Relaxed surfaces of WScN3 (R3c)

Miller indices refer to the conventional cell with roughly a = 5.3 Å, c = 13.8 Å. A slab's termination, or an adsorbate's site, needn't be the most stable one. Unless it was free, the lattice is the bulk crystal's, which may come from another functional.

A (10-14) slab (48 N, 16 Sc and 16 W atoms), relaxed in r2SCAN with the first 32 atoms held:
80
Lattice="9.3946 0 0 3.3747 8.7676 0 0 0 26.1265" pbc="T T F"
Sc 1.64 1.126 11.375
Sc 4.832 3.318 11.375
Sc 8.024 5.51 11.375
Sc 11.217 7.701 11.375
W 7.725 2.079 11.703
W 10.917 4.271 11.703
W 4.715 6.463 11.703
W 7.907 8.654 11.703
N 6.313 0.364 12.013
N 8.81 3.569 12.013
N 3.303 4.748 12.013
N 5.8 7.953 12.013
N 1.8 2.509 13.063
N 6.181 2.97 13.063
N 8.185 6.893 13.063
N 3.171 7.354 13.063
N 4.032 0.75 13.712
N 8.35 1.301 13.712
N 10.416 5.133 13.712
N 5.34 5.685 13.712
Sc 6.155 1.001 14.181
Sc 9.347 3.192 14.181
Sc 3.145 5.384 14.181
Sc 6.337 7.576 14.181
W 2.845 1.954 14.51
W 6.038 4.145 14.51
W 9.23 6.337 14.51
W 12.422 8.529 14.51
N 1.433 0.239 14.82
N 3.93 3.444 14.82
N 7.818 4.623 14.82
N 10.315 7.828 14.82
N 8.501 7.15 7.447
N 6.532 3.303 7.503
N 4.448 1.011 8.111
N 8.797 1.663 8.086
N 10.684 5.24 8.08
N 5.417 5.992 8.095
Sc 6.566 1.452 8.32
Sc 6.74 7.693 8.409
Sc 9.506 3.608 8.705
W 9.537 6.568 8.737
W 6.242 4.501 8.787
Sc 3.323 5.523 8.796
N 1.835 0.533 9.016
N 10.906 8.093 8.979
W 9.237 0.254 9.075
W 3.327 1.942 9.105
N 4.199 3.67 9.175
N 8.123 5.033 9.256
N 6.723 2.554 10.237
N 1.575 3.106 10.219
N 8.066 7.6 10.207
N 3.655 6.998 10.262
N 8.977 0.857 10.853
N 3.794 1.479 10.884
N 5.868 5.222 10.92
N 10.24 5.831 10.941
N 6.192 2.264 15.74
N 1.335 2.878 15.779
N 3.272 6.834 15.826
N 7.719 7.289 15.787
N 5.615 4.969 16.428
N 8.519 0.716 16.613
N 3.389 1.247 16.555
N 9.675 5.526 16.938
Sc 4.618 3.26 16.964
Sc 7.55 4.914 17.041
Sc 1.165 1.103 17.128
Sc 10.825 7.389 17.105
W 7.373 8.407 17.186
W 6.98 1.561 17.261
W 10.849 4.026 17.283
W 4.149 6.375 17.409
N 3.226 4.57 17.699
N 5.813 0.086 17.824
N 5.757 7.61 17.791
N 6.994 3.141 18.135
N 10.365 2.752 18.411
N 2.974 7.177 18.463

A (11-20) slab (24 N, 8 Sc and 8 W atoms), relaxed in r2SCAN:
40
Lattice="5.6306 0 0 0.6086 7.7208 0 0 0 26.2046" pbc="T T F"
N 5.013 3.634 7.894
N 5.207 7.486 8.238
N 2.553 1.908 8.505
W 3.545 3.67 8.852
W 3.049 0.034 9.017
N 2.967 5.707 9.105
Sc 0.502 2.135 9.186
Sc 0.828 6.076 9.242
N 0.783 0.188 10.186
N 4.435 3.108 10.344
N 1.536 3.321 10.667
N 3.599 0.265 10.78
N 5.625 5.647 11.11
Sc 3.079 2.215 11.706
Sc 3.494 6.084 11.721
W 5.514 0.052 11.838
W 5.813 3.921 11.783
N 5.394 1.773 12.435
N 3.79 4.141 12.743
N 1.914 7.012 12.894
N 4.73 7.012 13.31
N 0.974 4.141 13.462
N 2.578 1.773 13.77
W 2.699 0.052 14.366
W 2.997 3.921 14.421
Sc 0.264 2.215 14.499
Sc 0.678 6.084 14.484
N 2.809 5.647 15.095
N 0.784 0.265 15.425
N 4.352 3.321 15.538
N 1.62 3.108 15.86
N 3.599 0.188 16.019
Sc 3.317 2.135 17.019
Sc 3.643 6.076 16.962
N 5.782 5.707 17.1
W 0.234 0.034 17.188
W 0.73 3.67 17.353
N 5.368 1.908 17.699
N 2.392 7.486 17.966
N 2.198 3.634 18.311

A (10-14) slab (24 N, 8 Sc and 8 W atoms), relaxed in r2SCAN with the first 20 atoms held:
40
Lattice="5.3176 0 0 0 7.7448 0 0 0 25.0764" pbc="T T F"
N 3.708 3.125 10.257
N 1.609 6.998 10.257
N 4.323 0.097 10.905
N 0.995 3.969 10.905
Sc 0 1.989 11.375
Sc 0 5.861 11.375
W 2.659 3.673 11.703
W 2.659 7.545 11.703
N 2.044 1.538 12.013
N 3.273 5.41 12.013
N 4.268 2.904 13.063
N 1.05 6.777 13.063
N 1.664 3.748 13.712
N 3.654 7.62 13.712
Sc 2.659 1.768 14.181
Sc 2.659 5.64 14.181
W 0 3.451 14.51
W 0 7.324 14.51
N 0.614 1.317 14.82
N 4.703 5.189 14.82
N 4.219 3.375 7.503
N 1.099 7.247 7.503
N 3.646 0.327 8.117
N 1.672 4.199 8.117
Sc 2.671 2.259 8.45
Sc 2.647 6.131 8.45
W 5.313 0 8.823
W 0.005 3.872 8.823
N 0.643 1.817 9.258
N 4.675 5.69 9.258
N 3.758 2.751 15.983
N 1.56 6.623 15.983
N 0.933 3.506 16.697
N 4.385 7.379 16.697
Sc 0.234 1.435 16.882
Sc 5.083 5.307 16.882
W 2.649 3.238 17.338
W 2.668 7.11 17.338
N 2.165 1.169 17.819
N 3.153 5.041 17.819

A (11-26) slab (36 N, 12 Sc and 12 W atoms), relaxed in r2SCAN with the first 28 atoms held:
60
Lattice="7.7448 0 0 -3.6512 8.4558 0 0 0 25.9343" pbc="T T F"
Sc -1.22 4.489 10.904
Sc 2.653 4.489 10.904
N 2.202 2.349 10.98
N 0.76 5.584 11.016
N 6.074 1.19 11.388
N 3.789 6.379 11.424
W 0.464 1.872 11.476
W 4.336 1.872 11.476
N 4.633 3.707 11.677
N -0.083 3.343 12.493
N -1.449 5.789 12.745
Sc -0.999 7.929 12.669
Sc 2.874 7.929 12.669
N 0.76 0.568 12.781
N 3.789 1.362 13.189
N 2.423 4.63 13.153
W 0.685 5.312 13.241
W 4.557 5.312 13.241
N 0.982 7.147 13.442
N 4.01 6.782 14.258
Sc -0.999 2.913 14.434
Sc 2.874 2.913 14.434
N 6.295 0.773 14.51
N 4.854 4.007 14.546
N -1.228 8.069 14.918
W 0.685 0.296 15.006
W 4.557 0.296 15.006
N 0.138 4.802 14.954
N 5.931 3.368 7.304
N 2.072 2.938 7.7
W 4.113 3.455 7.981
W 0.093 3.64 7.957
N 0.261 5.376 8.203
N 3.863 4.98 8.926
N 2.19 7.352 9.116
Sc 2.295 1.306 9.173
Sc 6.222 0.953 9.26
N 4.363 2.174 9.251
N 0.468 0.308 9.635
N -0.241 2.975 9.626
W 0.5 6.797 9.688
W 4.34 6.814 9.746
N -1.64 6.404 9.775
N -0.092 8.424 10.529
N 1.018 2.111 15.099
N 3.952 1.778 15.93
Sc -0.738 6.362 16.287
Sc 3.189 6.448 16.314
N 1.246 7.517 16.304
N -1.155 3.108 16.489
N 2.73 4.049 16.489
N 4.105 8.354 16.687
W 4.8 3.821 16.801
W 0.776 3.862 16.848
N 5.073 5.605 17.034
Sc 6.814 1.569 17.729
Sc 2.866 1.964 17.682
N 0.313 5.307 17.721
N 0.875 2.44 18.112
N 4.635 2.772 18.325

A (10-10) slab (42 N, 14 Sc and 14 W atoms), relaxed in r2SCAN with the first 30 atoms held:
70
Lattice="5.3176 0 0 0 14.16 0 0 0 24.5813" pbc="T T F"
N 1.664 3.209 10.52
N 3.654 10.289 10.52
W 0 2.395 10.771
N 3.273 5.569 10.803
Sc 0 6.349 10.771
W 0 9.475 10.771
N 2.044 12.649 10.803
Sc 0 13.429 10.771
N 3.708 0.849 10.991
N 1.609 7.929 10.991
N 0.995 0.849 12.055
N 4.323 7.929 12.055
W 2.659 0.035 12.306
N 4.703 3.209 12.338
Sc 2.659 3.989 12.306
W 2.659 7.115 12.306
N 0.614 10.289 12.338
Sc 2.659 11.069 12.306
N 1.05 5.569 12.526
N 4.268 12.649 12.526
N 3.654 5.569 13.59
N 1.664 12.649 13.59
Sc 0 1.629 13.842
W 0 4.755 13.842
Sc 0 8.709 13.842
W 0 11.835 13.842
N 3.273 0.849 13.873
N 2.044 7.929 13.873
N 1.609 3.209 14.061
N 3.708 10.289 14.061
N 4.952 1.384 6.742
N 0.365 8.464 6.742
Sc 0.003 3.303 7.54
Sc 5.315 10.383 7.54
N 4.309 5.429 7.692
N 1.009 12.509 7.692
W 5.227 0.001 7.859
W 0.09 7.081 7.859
N 2 3.584 7.985
N 3.317 10.664 7.985
N 1.684 6.435 8.609
N 3.634 13.515 8.609
W 2.91 4.945 8.909
W 2.408 12.025 8.909
N 0.68 0.834 9.304
Sc 2.64 1.833 9.26
N 4.637 7.914 9.304
Sc 2.677 8.913 9.26
N 4.327 3.226 9.385
N 0.99 10.306 9.385
N 4.338 3.324 15.205
N 0.979 10.404 15.205
Sc 2.724 6.532 15.314
Sc 2.594 13.612 15.314
N 0.67 5.684 15.409
N 4.648 12.764 15.409
N 1.091 0.953 15.627
W 2.63 2.542 15.61
N 4.227 8.033 15.627
W 2.688 9.622 15.61
W 5.147 0.005 16.618
W 0.171 7.085 16.618
N 3.54 0.918 16.719
N 1.778 7.998 16.719
N 2.008 3.532 16.935
Sc 0.022 4.151 16.924
N 3.309 10.612 16.935
Sc 5.296 11.231 16.924
N 4.853 5.903 17.832
N 0.465 12.983 17.832
